Relaxed structures: SrLa2S2F4

Films of SrLa2S2F4 with (100) faces were cut to different thicknesses. Each has the bulk's composition, and bare surfaces. Indices refer to the conventional cell of the ordered crystal (I4/mmm). The in-plane lattice was held at the bulk's, and all atoms relaxed.

SrLa2S2F4 (I4/mmm), relaxed in r2SCAN+SOC:
{"group": "I4/mmm", "cell": {"a": 4.061, "c": 19.747}, "sites": [["F", "8g", 0, 0.5, 0.0726], ["La", "4e", 0, 0, 0.345], ["S", "4e", 0, 0, 0.1966], ["Sr", "2a", 0, 0, 0]]}

The (100) surface of SrLa2S2F4 (I4/mmm), 4.0 Å film, relaxed in HSE06:
18
Lattice="19.7876 0 0 0 4.0543 0 0 0 15.009" pbc="T T F"
F 8.525 0 5.334
F 11.263 0 5.334
Sr 9.894 2.027 5.64
S 4.942 2.027 5.909
S 14.846 2.027 5.909
La 6.596 0 6.849
La 13.192 0 6.849
F 8.036 2.027 7.213
F 11.752 2.027 7.213
F 1.858 0 7.796
F 17.929 0 7.796
La 3.298 2.027 8.16
La 16.49 2.027 8.16
S 4.952 0 9.1
S 14.836 0 9.1
Sr 0 0 9.369
F 1.369 2.027 9.675
F 18.418 2.027 9.675

The (100) surface of SrLa2S2F4 (I4/mmm), 4.0 Å film, relaxed in PBEsol:
18
Lattice="19.5761 0 0 0 4.0179 0 0 0 15.009" pbc="T T F"
F 8.429 0 5.308
F 11.147 0 5.308
Sr 9.788 2.009 5.613
S 4.892 2.009 5.936
S 14.684 2.009 5.936
La 6.546 0 6.855
La 13.03 0 6.855
F 7.973 2.009 7.203
F 11.603 2.009 7.203
F 1.815 0 7.806
F 17.761 0 7.806
La 3.242 2.009 8.154
La 16.334 2.009 8.154
S 4.896 0 9.073
S 14.68 0 9.073
Sr 0 0 9.396
F 1.359 2.009 9.701
F 18.217 2.009 9.701

The (100) surface of SrLa2S2F4 (I4/mmm), 4.0 Å film, relaxed in r2SCAN:
18
Lattice="19.7478 0 0 0 4.0618 0 0 0 15.009" pbc="T T F"
F 8.511 0 5.324
F 11.237 0 5.324
Sr 9.874 2.031 5.612
S 4.947 2.031 5.906
S 14.801 2.031 5.906
La 6.601 0 6.86
La 13.147 0 6.86
F 8.039 2.031 7.208
F 11.709 2.031 7.208
F 1.835 0 7.801
F 17.913 0 7.801
La 3.273 2.031 8.149
La 16.475 2.031 8.149
S 4.927 0 9.103
S 14.82 0 9.103
Sr 0 0 9.397
F 1.363 2.031 9.685
F 18.385 2.031 9.685

The (100) surface of SrLa2S2F4 (I4/mmm), 4.0 Å film, relaxed in r2SCAN+SOC:
18
Lattice="19.7472 0 0 0 4.0615 0 0 0 15.009" pbc="T T F"
F 8.51 0 5.325
F 11.237 0 5.325
Sr 9.874 2.031 5.613
S 4.947 2.031 5.905
S 14.801 2.031 5.905
La 6.601 0 6.861
La 13.146 0 6.861
F 8.038 2.031 7.209
F 11.709 2.031 7.209
F 1.835 0 7.8
F 17.912 0 7.8
La 3.273 2.031 8.148
La 16.474 2.031 8.148
S 4.927 0 9.104
S 14.82 0 9.104
Sr 0 0 9.396
F 1.363 2.031 9.684
F 18.384 2.031 9.684

The (100) surface of SrLa2S2F4 (I4/mmm), 6.0 Å film, relaxed in HSE06:
27
Lattice="19.7876 0 0 0 4.0543 0 0 0 17.0179" pbc="T T F"
F 2.503 0 5.573
F 17.284 0 5.573
La 3.433 2.027 6.482
S 6 2.027 6.464
S 13.788 2.027 6.464
La 16.355 2.027 6.482
Sr 9.894 2.027 6.572
F 8.555 0 6.712
F 11.232 0 6.712
Sr 0 0 8.509
S 3.638 0 8.509
La 6.89 0 8.509
La 12.898 0 8.509
S 16.149 0 8.509
F 1.292 2.027 8.509
F 8.434 2.027 8.509
F 11.353 2.027 8.509
F 18.496 2.027 8.509
F 8.555 0 10.306
F 11.232 0 10.306
Sr 9.894 2.027 10.446
La 3.433 2.027 10.536
La 16.355 2.027 10.536
S 6 2.027 10.554
S 13.788 2.027 10.554
F 2.503 0 11.445
F 17.284 0 11.445

The (100) surface of SrLa2S2F4 (I4/mmm), 6.0 Å film, relaxed in PBEsol:
27
Lattice="19.5761 0 0 0 4.0179 0 0 0 17.0179" pbc="T T F"
F 2.361 0 5.663
F 17.215 0 5.663
La 3.346 2.009 6.517
S 5.91 2.009 6.491
S 13.666 2.009 6.491
La 16.23 2.009 6.517
Sr 9.788 2.009 6.589
F 8.448 0 6.71
F 11.128 0 6.71
Sr 0 0 8.509
S 3.641 0 8.509
La 6.793 0 8.509
La 12.783 0 8.509
S 15.935 0 8.509
F 1.3 2.009 8.509
F 8.342 2.009 8.509
F 11.234 2.009 8.509
F 18.276 2.009 8.509
F 8.448 0 10.308
F 11.128 0 10.308
Sr 9.788 2.009 10.428
La 3.346 2.009 10.501
S 5.91 2.009 10.527
S 13.666 2.009 10.527
La 16.23 2.009 10.501
F 2.361 0 11.355
F 17.215 0 11.355

The (100) surface of SrLa2S2F4 (I4/mmm), 6.0 Å film, relaxed in r2SCAN:
27
Lattice="19.7478 0 0 0 4.0618 0 0 0 17.0179" pbc="T T F"
F 2.366 0 5.642
F 17.382 0 5.642
S 5.956 2.031 6.45
S 13.792 2.031 6.45
La 3.373 2.031 6.492
La 16.375 2.031 6.492
Sr 9.874 2.031 6.579
F 8.537 0 6.726
F 11.211 0 6.726
Sr 0 0 8.509
S 3.644 0 8.509
La 6.859 0 8.509
La 12.889 0 8.509
S 16.104 0 8.509
F 1.302 2.031 8.509
F 8.406 2.031 8.509
F 11.341 2.031 8.509
F 18.446 2.031 8.509
F 8.537 0 10.292
F 11.211 0 10.292
Sr 9.874 2.031 10.439
La 3.373 2.031 10.526
La 16.375 2.031 10.526
S 5.956 2.031 10.568
S 13.792 2.031 10.568
F 2.366 0 11.375
F 17.382 0 11.375

The (100) surface of SrLa2S2F4 (I4/mmm), 6.0 Å film, relaxed in r2SCAN+SOC:
27
Lattice="19.7472 0 0 0 4.0615 0 0 0 17.0179" pbc="T T F"
F 2.391 0 5.625
F 17.356 0 5.625
La 3.381 2.031 6.489
S 5.964 2.031 6.452
S 13.784 2.031 6.452
La 16.366 2.031 6.489
Sr 9.874 2.031 6.575
F 8.537 0 6.724
F 11.21 0 6.724
Sr 0 0 8.509
S 3.637 0 8.509
La 6.864 0 8.509
La 12.883 0 8.509
S 16.11 0 8.509
F 1.301 2.031 8.509
F 8.411 2.031 8.509
F 11.337 2.031 8.509
F 18.446 2.031 8.509
F 8.537 0 10.294
F 11.21 0 10.294
Sr 9.874 2.031 10.442
La 3.381 2.031 10.529
La 16.366 2.031 10.529
S 5.964 2.031 10.566
S 13.784 2.031 10.566
F 2.391 0 11.393
F 17.356 0 11.393

The (100) surface of SrLa2S2F4 (I4/mmm), 8.0 Å film, relaxed in HSE06:
36
Lattice="19.7876 0 0 0 4.0543 0 0 0 19.0269" pbc="T T F"
F 2.609 0 5.551
F 17.179 0 5.551
S 6.063 2.027 6.382
S 13.724 2.027 6.382
La 3.363 2.027 6.545
La 16.424 2.027 6.545
Sr 9.894 2.027 6.643
F 8.579 0 6.727
F 11.208 0 6.727
F 1.306 2.027 7.811
F 18.482 2.027 7.811
La 6.743 0 8.243
La 13.045 0 8.243
Sr 0 0 8.372
S 3.809 0 8.563
S 15.979 0 8.563
F 8.503 2.027 8.664
F 11.284 2.027 8.664
F 1.391 0 10.362
F 18.397 0 10.362
S 6.085 2.027 10.464
S 13.702 2.027 10.464
Sr 9.894 2.027 10.655
La 3.151 2.027 10.784
La 16.636 2.027 10.784
F 8.588 0 11.216
F 11.199 0 11.216
F 1.314 2.027 12.3
F 18.473 2.027 12.3
Sr 0 0 12.384
La 6.531 0 12.482
La 13.257 0 12.482
S 3.831 0 12.645
S 15.957 0 12.645
F 7.285 2.027 13.476
F 12.503 2.027 13.476

The (100) surface of SrLa2S2F4 (I4/mmm), 8.0 Å film, relaxed in PBEsol:
36
Lattice="19.5761 0 0 0 4.0179 0 0 0 19.0269" pbc="T T F"
F 2.573 0 5.586
F 17.003 0 5.586
S 6.018 2.009 6.436
S 13.558 2.009 6.436
La 3.337 2.009 6.571
La 16.239 2.009 6.571
F 8.485 0 6.745
F 11.091 0 6.745
Sr 9.788 2.009 6.67
F 1.305 2.009 7.86
F 18.271 2.009 7.86
La 6.69 0 8.29
La 12.886 0 8.29
Sr 0 0 8.374
S 3.781 0 8.57
S 15.795 0 8.57
F 8.413 2.009 8.681
F 11.163 2.009 8.681
F 1.375 0 10.345
F 18.201 0 10.345
S 6.007 2.009 10.457
S 13.569 2.009 10.457
La 3.098 2.009 10.737
Sr 9.788 2.009 10.653
La 16.478 2.009 10.737
F 8.483 0 11.167
F 11.093 0 11.167
F 1.303 2.009 12.282
F 18.273 2.009 12.282
Sr 0 0 12.356
La 6.451 0 12.456
La 13.125 0 12.456
S 3.77 0 12.591
S 15.806 0 12.591
F 7.215 2.009 13.441
F 12.361 2.009 13.441

The (100) surface of SrLa2S2F4 (I4/mmm), 8.0 Å film, relaxed in r2SCAN:
36
Lattice="19.7478 0 0 0 4.0618 0 0 0 19.0269" pbc="T T F"
F 2.553 0 5.581
F 17.195 0 5.581
S 6.06 2.031 6.384
S 13.688 2.031 6.384
La 3.351 2.031 6.551
Sr 9.874 2.031 6.627
La 16.397 2.031 6.551
F 8.57 0 6.73
F 11.177 0 6.73
F 1.313 2.031 7.881
F 18.435 2.031 7.881
La 6.752 0 8.261
La 12.996 0 8.261
Sr 0 0 8.386
S 3.8 0 8.564
S 15.947 0 8.564
F 8.489 2.031 8.65
F 11.259 2.031 8.65
F 1.385 0 10.377
F 18.363 0 10.377
S 6.073 2.031 10.463
S 13.674 2.031 10.463
Sr 9.874 2.031 10.641
La 3.122 2.031 10.765
La 16.626 2.031 10.765
F 8.561 0 11.146
F 11.187 0 11.146
F 1.303 2.031 12.297
F 18.444 2.031 12.297
Sr 0 0 12.4
La 6.523 0 12.476
La 13.225 0 12.476
S 3.814 0 12.643
S 15.934 0 12.643
F 7.321 2.031 13.446
F 12.427 2.031 13.446

The (100) surface of SrLa2S2F4 (I4/mmm), 8.0 Å film, relaxed in r2SCAN+SOC:
36
Lattice="19.7472 0 0 0 4.0615 0 0 0 19.0269" pbc="T T F"
F 2.54 0 5.59
F 17.207 0 5.59
S 6.056 2.031 6.382
S 13.691 2.031 6.382
La 3.347 2.031 6.555
Sr 9.874 2.031 6.622
La 16.4 2.031 6.555
F 8.569 0 6.725
F 11.178 0 6.725
F 1.313 2.031 7.89
F 18.434 2.031 7.89
La 6.752 0 8.259
La 12.995 0 8.259
Sr 0 0 8.391
S 3.8 0 8.566
S 15.948 0 8.566
F 8.488 2.031 8.645
F 11.259 2.031 8.645
F 1.385 0 10.382
F 18.362 0 10.382
S 6.074 2.031 10.461
S 13.673 2.031 10.461
Sr 9.874 2.031 10.635
La 3.122 2.031 10.768
La 16.625 2.031 10.768
F 8.561 0 11.137
F 11.186 0 11.137
F 1.304 2.031 12.302
F 18.443 2.031 12.302
Sr 0 0 12.405
La 6.527 0 12.472
La 13.22 0 12.472
S 3.818 0 12.645
S 15.93 0 12.645
F 7.333 2.031 13.437
F 12.414 2.031 13.437
